Relaxed crystal structures

C22F14 (C2/m), relaxed in HSE06+D3:
{"group": "C2/m", "cell": {"a": 9.08, "b": 7.709, "c": 13.343, "beta": 97.41}, "sites": [["C", "4i", 0.0926, 0, 0.264], ["C", "4i", 0.1222, 0, 0.6038], ["C", "4i", 0.1989, 0, 0.1961], ["C", "4i", 0.2891, 0, 0.1374], ["C", "4i", 0.3942, 0, 0.0688], ["C", "8j", 0.0377, 0.1548, 0.2987], ["C", "8j", 0.0516, 0.345, 0.9665], ["C", "8j", 0.0683, 0.1559, 0.6359], ["F", "4i", 0.2241, 0, 0.5419], ["F", "8j", 0.0878, 0.3043, 0.2686], ["F", "8j", 0.1002, 0.1957, 0.9348], ["F", "8j", 0.1185, 0.3036, 0.6035]]}

C7H2N2S2F3 (P-1), relaxed in HSE06+D3:
{"group": "P-1", "cell": {"a": 5.899, "b": 10.323, "c": 14.287, "alpha": 77.5, "beta": 79.46, "gamma": 77.88}, "sites": [["C", "2i", 0.0061, 0.2837, 0.4197], ["C", "2i", 0.0517, 0.5798, 0.8775], ["C", "2i", 0.0705, 0.0632, 0.3791], ["C", "2i", 0.0495, 0.7821, 0.9334], ["C", "2i", 0.1355, 0.1559, 0.4215], ["C", "2i", 0.1326, 0.9007, 0.6629], ["C", "2i", 0.1599, 0.1603, 0.1014], ["C", "2i", 0.1608, 0.365, 0.1566], ["C", "2i", 0.1561, 0.653, 0.9232], ["C", "2i", 0.174, 0.4448, 0.8622], ["C", "2i", 0.1965, 0.6817, 0.6237], ["C", "2i", 0.2615, 0.2352, 0.1463], ["C", "2i", 0.2671, 0.7744, 0.6645], ["C", "2i", 0.337, 0.5453, 0.6273], ["H", "2i", 0.0623, 0.3555, 0.4514], ["H", "2i", 0.2433, 0.421, 0.1924], ["H", "2i", 0.3201, 0.6098, 0.9505], ["H", "2i", 0.4238, 0.7477, 0.6981], ["N", "2i", 0.0649, 0.3665, 0.8302], ["N", "2i", 0.2491, 0.4527, 0.6013], ["N", "2i", 0.3935, 0.4066, 0.8801], ["N", "2i", 0.4532, 0.4807, 0.344], ["S", "2i", 0.2219, 0.2212, 0.8161], ["S", "2i", 0.3155, 0.6336, 0.3445], ["S", "2i", 0.4139, 0.3059, 0.6099], ["S", "2i", 0.5178, 0.2599, 0.8579], ["F", "2i", 0.1462, 0.855, 0.9755], ["F", "2i", 0.2004, 0.9414, 0.379], ["F", "2i", 0.1934, 0.9917, 0.702], ["F", "2i", 0.2603, 0.0351, 0.0936], ["F", "2i", 0.3262, 0.1173, 0.4647], ["F", "2i", 0.4593, 0.1753, 0.1813]]}

C16H12N2ClF (P-1), relaxed in HSE06+D3:
{"group": "P-1", "cell": {"a": 7.267, "b": 8.873, "c": 11.592, "alpha": 68.52, "beta": 75.02, "gamma": 75.9}, "sites": [["C", "2i", 0.001, 0.0908, 0.1069], ["C", "2i", 0.0248, 0.7602, 0.9924], ["C", "2i", 0.0969, 0.4661, 0.8343], ["C", "2i", 0.0985, 0.4722, 0.178], ["C", "2i", 0.1289, 0.3203, 0.9283], ["C", "2i", 0.1547, 0.9822, 0.8212], ["C", "2i", 0.2136, 0.6867, 0.0156], ["C", "2i", 0.2128, 0.8359, 0.3886], ["C", "2i", 0.2588, 0.5558, 0.7489], ["C", "2i", 0.2907, 0.731, 0.3183], ["C", "2i", 0.3258, 0.8584, 0.4582], ["C", "2i", 0.3419, 0.91, 0.8451], ["C", "2i", 0.3715, 0.7645, 0.9403], ["C", "2i", 0.4087, 0.3259, 0.6115], ["C", "2i", 0.4814, 0.6472, 0.317], ["C", "2i", 0.4865, 0.2212, 0.5407], ["H", "2i", 0.0656, 0.8998, 0.3905], ["H", "2i", 0.1454, 0.0351, 0.1247], ["H", "2i", 0.136, 0.0969, 0.7451], ["H", "2i", 0.2029, 0.7117, 0.2641], ["H", "2i", 0.2308, 0.6065, 0.6526], ["H", "2i", 0.2562, 0.6623, 0.7756], ["H", "2i", 0.2761, 0.2655, 0.9403], ["H", "2i", 0.2615, 0.3885, 0.6091], ["H", "2i", 0.4017, 0.2021, 0.4847], ["H", "2i", 0.463, 0.9697, 0.7863], ["H", "2i", 0.4641, 0.5213, 0.2041], ["H", "2i", 0.5147, 0.7041, 0.9575], ["N", "2i", 0.2452, 0.5424, 0.1096], ["N", "2i", 0.4458, 0.4577, 0.752], ["Cl", "2i", 0.15, 0.2877, 0.2956], ["F", "2i", 0.2493, 0.9598, 0.5277]]}

C22H4O2F8 (P-1), relaxed in HSE06+D3:
{"group": "P-1", "cell": {"a": 4.821, "b": 5.667, "c": 14.669, "alpha": 93.4, "beta": 92.42, "gamma": 98.2}, "sites": [["C", "2i", 0.0555, 0.0749, 0.2913], ["C", "2i", 0.0698, 0.147, 0.8847], ["C", "2i", 0.1153, 0.7672, 0.1732], ["C", "2i", 0.1206, 0.1818, 0.3799], ["C", "2i", 0.1331, 0.8408, 0.7702], ["C", "2i", 0.1817, 0.8728, 0.2621], ["C", "2i", 0.195, 0.9476, 0.856], ["C", "2i", 0.3053, 0.0926, 0.4378], ["C", "2i", 0.3665, 0.208, 0.531], ["C", "2i", 0.3688, 0.7846, 0.3227], ["C", "2i", 0.4311, 0.8916, 0.4088], ["H", "2i", 0.0244, 0.3343, 0.4034], ["H", "2i", 0.4671, 0.6317, 0.302], ["O", "2i", 0.2538, 0.3757, 0.5577], ["F", "2i", 0.1344, 0.2469, 0.9677], ["F", "2i", 0.2342, 0.5808, 0.1449], ["F", "2i", 0.2553, 0.6538, 0.7452], ["F", "2i", 0.3723, 0.8667, 0.913]]}

C15H8O2NF3 (Cc), relaxed in HSE06+D3:
{"group": "Cc", "cell": {"a": 27.317, "b": 5.61, "c": 7.997, "beta": 95.18}, "sites": [["C", "4a", 0, 0.0232, 0], ["C", "4a", 0.0029, 0.4557, 0.8197], ["C", "4a", 0.0445, 0.1266, 0.9684], ["C", "4a", 0.046, 0.3396, 0.8799], ["C", "4a", 0.1703, 0.194, 0.3141], ["C", "4a", 0.2252, 0.2078, 0.326], ["C", "4a", 0.2483, 0.4073, 0.2668], ["C", "4a", 0.2527, 0.0219, 0.4006], ["C", "4a", 0.2991, 0.4205, 0.2812], ["C", "4a", 0.3034, 0.0341, 0.4155], ["C", "4a", 0.3263, 0.2334, 0.3554], ["C", "4a", 0.4055, 0.4241, 0.4537], ["C", "4a", 0.4078, 0.0712, 0.3042], ["C", "4a", 0.4576, 0.3606, 0.4398], ["C", "4a", 0.459, 0.1487, 0.3515], ["H", "4a", 0.0038, 0.3791, 0.2503], ["H", "4a", 0.0786, 0.0404, 0.0136], ["H", "4a", 0.0812, 0.4156, 0.8577], ["H", "4a", 0.2267, 0.4493, 0.7071], ["H", "4a", 0.2347, 0.1328, 0.9472], ["H", "4a", 0.3177, 0.4276, 0.7334], ["H", "4a", 0.3253, 0.1092, 0.9731], ["H", "4a", 0.4987, 0.3582, 0.0692], ["O", "4a", 0.3889, 0.4081, 0.0228], ["O", "4a", 0.3934, 0.1012, 0.7257], ["N", "4a", 0.378, 0.2439, 0.3695], ["F", "4a", 0.1492, 0.3192, 0.1847], ["F", "4a", 0.1519, 0.28, 0.4526], ["F", "4a", 0.154, 0.0305, 0.7961]]}

C14H12N4S2F2 (P-1), relaxed in HSE06+D3:
{"group": "P-1", "cell": {"a": 7.989, "b": 8.336, "c": 11.275, "alpha": 104.66, "beta": 93.04, "gamma": 98.55}, "sites": [["C", "2i", 0.0097, 0.2287, 0.0658], ["C", "2i", 0.045, 0.2394, 0.9486], ["C", "2i", 0.0415, 0.8568, 0.6023], ["C", "2i", 0.0624, 0.696, 0.1215], ["C", "2i", 0.071, 0.255, 0.4918], ["C", "2i", 0.1351, 0.718, 0.8864], ["C", "2i", 0.1597, 0.6526, 0.4173], ["C", "2i", 0.1749, 0.0386, 0.7577], ["C", "2i", 0.2069, 0.6469, 0.0737], ["C", "2i", 0.2143, 0.8552, 0.5893], ["C", "2i", 0.2442, 0.6588, 0.9571], ["C", "2i", 0.3699, 0.4186, 0.6256], ["C", "2i", 0.4391, 0.0648, 0.2013], ["C", "2i", 0.482, 0.0243, 0.7141], ["H", "2i", 0.0331, 0.6829, 0.2114], ["H", "2i", 0.0935, 0.1787, 0.1203], ["H", "2i", 0.1634, 0.721, 0.7943], ["H", "2i", 0.2032, 0.5649, 0.3416], ["H", "2i", 0.3016, 0.0261, 0.191], ["H", "2i", 0.3214, 0.3855, 0.706], ["H", "2i", 0.3387, 0.5392, 0.6204], ["H", "2i", 0.4664, 0.2006, 0.2398], ["H", "2i", 0.4661, 1.0022, 0.3747], ["H", "2i", 0.4856, 0.0348, 0.1105], ["H", "2i", 0.5068, 0.4237, 0.6295], ["H", "2i", 0.4924, 0.8397, 0.2476], ["N", "2i", 0.0082, 0.3564, 0.5836], ["N", "2i", 0.0197, 0.9723, 0.7087], ["N", "2i", 0.2794, 0.7553, 0.499], ["N", "2i", 0.2988, 0.9745, 0.6893], ["S", "2i", 0.2397, 0.1882, 0.8972], ["S", "2i", 0.2882, 0.2597, 0.4876], ["F", "2i", 0.3128, 0.5834, 0.1378], ["F", "2i", 0.3858, 0.6106, 0.9148]]}

C12H7O3F (P-1), relaxed in HSE06+D3:
{"group": "P-1", "cell": {"a": 7.14, "b": 7.953, "c": 8.547, "alpha": 74.14, "beta": 80.91, "gamma": 83.07}, "sites": [["C", "2i", 0.0244, 0.2367, 0.0014], ["C", "2i", 0.0425, 0.5058, 0.742], ["C", "2i", 0.0458, 0.625, 0.1248], ["C", "2i", 0.0866, 0.2546, 0.4702], ["C", "2i", 0.0984, 0.7866, 0.4666], ["C", "2i", 0.1091, 0.3946, 0.3347], ["C", "2i", 0.2277, 0.5467, 0.6781], ["C", "2i", 0.2387, 0.5958, 0.1329], ["C", "2i", 0.2488, 0.6863, 0.5411], ["C", "2i", 0.3022, 0.8326, 0.9071], ["C", "2i", 0.3735, 0.6999, 0.0244], ["C", "2i", 0.4174, 0.9585, 0.7806], ["H", "2i", 0.1264, 0.8945, 0.3594], ["H", "2i", 0.2071, 0.1813, 0.5262], ["H", "2i", 0.3509, 0.4734, 0.7291], ["H", "2i", 0.3672, 0.0918, 0.7864], ["H", "2i", 0.4045, 0.946, 0.6589], ["H", "2i", 0.434, 0.066, 0.1996], ["H", "2i", 0.4755, 0.3185, 0.9695], ["O", "2i", 0.1146, 0.8619, 0.895], ["O", "2i", 0.1871, 0.196, 0.0287], ["O", "2i", 0.2797, 0.458, 0.2572], ["F", "2i", 0.4262, 0.7277, 0.4749]]}

C18H10O3NSF5 (P21), relaxed in HSE06+D3:
{"group": "P2_1", "cell": {"a": 7.923, "b": 5.857, "c": 17.45, "beta": 94.11}, "sites": [["C", "2a", 0.0178, 0, 0.2957], ["C", "2a", 0.0284, 0.1762, 0.9299], ["C", "2a", 0.0304, 0.8456, 0.1205], ["C", "2a", 0.0485, 0.1889, 0.2508], ["C", "2a", 0.0726, 0.5306, 0.8664], ["C", "2a", 0.0804, 0.998, 0.372], ["C", "2a", 0.1414, 0.3728, 0.2812], ["C", "2a", 0.172, 0.1814, 0.4034], ["C", "2a", 0.189, 0.1916, 0.9672], ["C", "2a", 0.2025, 0.3683, 0.3574], ["C", "2a", 0.2343, 0.5468, 0.9032], ["C", "2a", 0.2775, 0.8784, 0.6357], ["C", "2a", 0.2918, 0.3762, 0.9537], ["C", "2a", 0.3209, 0.6954, 0.5909], ["C", "2a", 0.3327, 0.883, 0.7125], ["C", "2a", 0.4192, 0.5208, 0.6231], ["C", "2a", 0.4321, 0.7094, 0.7463], ["C", "2a", 0.4744, 0.5273, 0.7003], ["H", "2a", 0.0532, 0.5337, 0.059], ["H", "2a", 0.0546, 0.3572, 0.7282], ["H", "2a", 0.0561, 0.8513, 0.4072], ["H", "2a", 0.1572, 0.8392, 0.1477], ["H", "2a", 0.1651, 0.5161, 0.2444], ["H", "2a", 0.2192, 0.1786, 0.4631], ["H", "2a", 0.2328, 0.0636, 0.0086], ["H", "2a", 0.2747, 0.5123, 0.3808], ["H", "2a", 0.2709, 0.893, 0.8857], ["H", "2a", 0.416, 0.3924, 0.983], ["O", "2a", 0.0168, 0.714, 0.8233], ["O", "2a", 0.4058, 0.0349, 0.1336], ["O", "2a", 0.4213, 0.4567, 0.1464], ["N", "2a", 0.3344, 0.7429, 0.8922], ["S", "2a", 0.4965, 0.2369, 0.1549], ["F", "2a", 0.1825, 0.0448, 0.605], ["F", "2a", 0.2677, 0.6874, 0.5177], ["F", "2a", 0.2855, 0.0577, 0.7541], ["F", "2a", 0.4301, 0.8568, 0.2736], ["F", "2a", 0.4623, 0.3481, 0.5797]]}

C13H7NF4 (P-1), relaxed in HSE06+D3:
{"group": "P-1", "cell": {"a": 6.722, "b": 8.286, "c": 10.423, "alpha": 74.79, "beta": 74.54, "gamma": 75.09}, "sites": [["C", "2i", 0.0229, 0.296, 0.405], ["C", "2i", 0.0311, 0.46, 0.3308], ["C", "2i", 0.1338, 0.2149, 0.0369], ["C", "2i", 0.143, 0.049, 0.109], ["C", "2i", 0.1851, 0.1972, 0.4653], ["C", "2i", 0.2055, 0.5309, 0.3146], ["C", "2i", 0.2895, 0.2973, 0.0359], ["C", "2i", 0.3039, 0.9642, 0.1789], ["C", "2i", 0.3138, 0.7888, 0.2537], ["C", "2i", 0.3616, 0.2648, 0.4471], ["C", "2i", 0.373, 0.428, 0.3726], ["C", "2i", 0.4513, 0.221, 0.1036], ["C", "2i", 0.4541, 0.0551, 0.1746], ["H", "2i", 0.0114, 0.2801, 0.9812], ["H", "2i", 0.0238, 0.9799, 0.1144], ["H", "2i", 0.1724, 0.0705, 0.5246], ["H", "2i", 0.4229, 0.7416, 0.3224], ["H", "2i", 0.4295, 0.7116, 0.8991], ["H", "2i", 0.4926, 0.1876, 0.491], ["H", "2i", 0.515, 0.4754, 0.3567], ["N", "2i", 0.1978, 0.6973, 0.2398], ["F", "2i", 0.1321, 0.4502, 0.7231], ["F", "2i", 0.1492, 0.7647, 0.5818], ["F", "2i", 0.2834, 0.458, 0.9666], ["F", "2i", 0.3903, 0.021, 0.7594]]}

C18H5BO2NSClF10 (P-1), relaxed in HSE06+D3:
{"group": "P-1", "cell": {"a": 8.239, "b": 11.28, "c": 11.346, "alpha": 77.03, "beta": 87.46, "gamma": 69.78}, "sites": [["C", "2i", 0.0044, 0.3248, 0.2506], ["C", "2i", 0.0218, 0.2473, 0.0375], ["C", "2i", 0.0304, 0.2217, 0.3492], ["C", "2i", 0.0534, 0.8083, 0.0323], ["C", "2i", 0.0392, 0.1183, 0.8887], ["C", "2i", 0.0546, 0.4259, 0.2653], ["C", "2i", 0.0992, 0.2193, 0.4592], ["C", "2i", 0.1246, 0.4264, 0.3733], ["C", "2i", 0.1456, 0.323, 0.4711], ["C", "2i", 0.1979, 0.2247, 0.0227], ["C", "2i", 0.2146, 0.0968, 0.8785], ["C", "2i", 0.2947, 0.1514, 0.9449], ["C", "2i", 0.3514, 0.7055, 0.463], ["C", "2i", 0.3538, 0.6143, 0.5679], ["C", "2i", 0.3882, 0.8145, 0.4708], ["C", "2i", 0.3945, 0.6332, 0.6778], ["C", "2i", 0.4292, 0.8335, 0.5809], ["C", "2i", 0.4333, 0.7418, 0.6853], ["H", "2i", 0.319, 0.5886, 0.9779], ["H", "2i", 0.3209, 0.6928, 0.376], ["H", "2i", 0.3233, 0.5292, 0.5652], ["H", "2i", 0.4566, 0.9195, 0.5851], ["H", "2i", 0.4646, 0.7556, 0.7717], ["B", "2i", 0.0828, 0.6718, 0.8716], ["O", "2i", 0.3406, 0.4212, 0.779], ["O", "2i", 0.4365, 0.5239, 0.1288], ["N", "2i", 0.259, 0.5974, 0.8979], ["S", "2i", 0.3984, 0.5161, 0.8098], ["Cl", "2i", 0.3841, 0.9279, 0.3405], ["F", "2i", 0.0369, 0.9336, 0.1754], ["F", "2i", 0.0178, 0.8769, 0.6593], ["F", "2i", 0.0367, 0.5258, 0.1731], ["F", "2i", 0.1182, 0.1211, 0.5528], ["F", "2i", 0.1712, 0.5249, 0.3844], ["F", "2i", 0.2192, 0.796, 0.022], ["F", "2i", 0.2098, 0.3235, 0.5754], ["F", "2i", 0.2805, 0.2764, 0.0832], ["F", "2i", 0.3047, 0.0234, 0.8063], ["F", "2i", 0.4614, 0.1326, 0.9343]]}

C11H15BF2 (P-1), relaxed in HSE06+D3:
{"group": "P-1", "cell": {"a": 5.844, "b": 9.126, "c": 10.642, "alpha": 66.99, "beta": 84.88, "gamma": 72.08}, "sites": [["C", "2i", 0.0736, 0.3928, 0.2223], ["C", "2i", 0.0772, 0.8911, 0.7132], ["C", "2i", 0.1005, 0.1392, 0.1907], ["C", "2i", 0.1113, 0.6337, 0.6864], ["C", "2i", 0.1647, 0.5396, 0.1911], ["C", "2i", 0.1645, 0.0402, 0.6795], ["C", "2i", 0.1765, 0.2807, 0.1586], ["C", "2i", 0.1823, 0.7778, 0.6513], ["C", "2i", 0.2383, 0.5071, 0.6265], ["C", "2i", 0.3701, 0.3139, 0.0586], ["C", "2i", 0.3704, 0.812, 0.5476], ["H", "2i", 0.0937, 0.1073, 0.7461], ["H", "2i", 0.0853, 0.6415, 0.0955], ["H", "2i", 0.1146, 0.128, 0.5743], ["H", "2i", 0.1271, 0.5889, 0.271], ["H", "2i", 0.226, 0.3835, 0.69], ["H", "2i", 0.1649, 0.5404, 0.5247], ["H", "2i", 0.309, 0.4383, 0.9786], ["H", "2i", 0.3315, 0.9449, 0.4875], ["H", "2i", 0.3587, 0.506, 0.1797], ["H", "2i", 0.3603, 0.0033, 0.6889], ["H", "2i", 0.4286, 0.4973, 0.6163], ["H", "2i", 0.3806, 0.7516, 0.4763], ["H", "2i", 0.4269, 0.2257, 0.0086], ["H", "2i", 0.4508, 0.2307, 0.4042], ["H", "2i", 0.4701, 0.6919, 0.8916], ["B", "2i", 0.218, 0.0119, 0.1233], ["F", "2i", 0.2231, 0.053, 0.989], ["F", "2i", 0.323, 0.8521, 0.1956]]}

C6H5OF (P21), relaxed in HSE06+D3:
{"group": "P2_1", "cell": {"a": 5.721, "b": 4.881, "c": 9.49, "beta": 108.89}, "sites": [["C", "2a", 0.036, 0.0112, 0.35], ["C", "2a", 0.0954, 0.8596, 0.8944], ["C", "2a", 0.1388, 0.3768, 0.209], ["C", "2a", 0.1948, 0.5, 0.7565], ["C", "2a", 0.2039, 0.2019, 0.331], ["C", "2a", 0.2661, 0.6702, 0.8789], ["H", "2a", 0.0829, 0.8747, 0.4449], ["H", "2a", 0.1439, 0.9945, 0.99], ["H", "2a", 0.2725, 0.5223, 0.1958], ["H", "2a", 0.4488, 0.6541, 0.9595], ["H", "2a", 0.4773, 0.0562, 0.4897], ["O", "2a", 0.4342, 0.2244, 0.431], ["F", "2a", 0.3558, 0.3138, 0.7398]]}

C7H4OClF (P21/c), relaxed in HSE06+D3:
{"group": "P2_1/c", "cell": {"a": 9.734, "b": 9.127, "c": 7.548, "beta": 97.61}, "sites": [["C", "4e", 0.0867, 0.2399, 0.3758], ["C", "4e", 0.1449, 0.1256, 0.9237], ["C", "4e", 0.1621, 0.1155, 0.4283], ["C", "4e", 0.275, 0.1174, 0.0251], ["C", "4e", 0.2914, 0.1194, 0.5291], ["C", "4e", 0.3422, 0.5211, 0.5836], ["C", "4e", 0.3474, 0.2456, 0.0783], ["H", "4e", 0.0144, 0.731, 0.202], ["H", "4e", 0.0887, 0.0268, 0.8822], ["H", "4e", 0.3464, 0.0193, 0.5678], ["H", "4e", 0.4478, 0.2391, 0.1581], ["O", "4e", 0.4434, 0.535, 0.6888], ["Cl", "4e", 0.2615, 0.6823, 0.4831], ["F", "4e", 0.1078, 0.5148, 0.8779]]}

C20H4B2F10 (P-1), relaxed in HSE06+D3:
{"group": "P-1", "cell": {"a": 4.803, "b": 5.756, "c": 14.822, "alpha": 92.48, "beta": 91.81, "gamma": 98.42}, "sites": [["C", "2i", 0.0499, 0.0672, 0.2864], ["C", "2i", 0.9275, 0.8486, 0.1143], ["C", "2i", 0.1109, 0.7638, 0.1723], ["C", "2i", 0.1136, 0.1733, 0.3735], ["C", "2i", 0.8632, 0.1506, 0.2252], ["C", "2i", 0.1762, 0.8679, 0.2594], ["C", "2i", 0.8025, 0.0454, 0.1412], ["C", "2i", 0.2966, 0.0877, 0.4322], ["C", "2i", 0.3622, 0.7816, 0.3206], ["C", "2i", 0.4235, 0.8874, 0.4052], ["H", "2i", 0.0156, 0.3243, 0.3935], ["H", "2i", 0.4578, 0.6302, 0.2996], ["B", "2i", 0.3694, 0.2052, 0.5278], ["F", "2i", 0.8646, 0.7498, 0.0329], ["F", "2i", 0.2295, 0.5797, 0.1454], ["F", "2i", 0.7409, 0.3352, 0.2491], ["F", "2i", 0.6265, 0.1249, 0.0843], ["F", "2i", 0.2513, 0.3927, 0.5529]]}
